Relaxed surfaces of AlBO3 (R-3c)

Miller indices refer to the conventional cell with roughly a = 4.5 Å, c = 13.7 Å. A slab's termination, or an adsorbate's site, needn't be the most stable one. Unless it was free, the lattice is the bulk crystal's, which may come from another functional.

A (10-14) slab (8 Al, 8 B and 24 O atoms), relaxed in r2SCAN:
40
Lattice="4.4648 0 0 0 6.8991 0 0 0 23.2136" pbc="T T F"
O 0.791 2.458 6.972
O 3.674 5.908 6.972
B 0.065 3.363 7.634
O 3.126 3.378 7.625
O 1.339 6.828 7.625
B 4.4 6.813 7.634
Al 2.148 1.688 7.865
Al 2.317 5.137 7.865
O 3.741 0.848 8.486
O 0.724 4.298 8.486
O 1.53 1.936 9.587
O 2.935 5.385 9.587
Al 4.438 1.1 10.287
O 3.606 2.839 10.305
Al 0.027 4.549 10.287
O 0.858 6.288 10.305
B 2.231 2.842 10.354
B 2.234 6.291 10.354
O 2.916 0.294 11.127
O 1.549 3.744 11.127
O 0.683 1.386 12.087
O 3.781 4.835 12.087
Al 2.206 0.581 12.926
B 0.001 2.288 12.859
O 3.091 2.291 12.909
Al 2.259 4.03 12.926
O 1.374 5.74 12.909
B 4.464 5.737 12.859
O 0.703 3.194 13.627
O 3.762 6.643 13.627
O 1.509 0.832 14.727
O 2.956 4.281 14.727
Al 0.085 3.442 15.349
Al 4.38 6.891 15.349
B 2.168 1.766 15.579
O 3.571 1.752 15.588
O 0.894 5.201 15.588
B 2.297 5.216 15.579
O 1.442 2.671 16.242
O 3.023 6.121 16.242
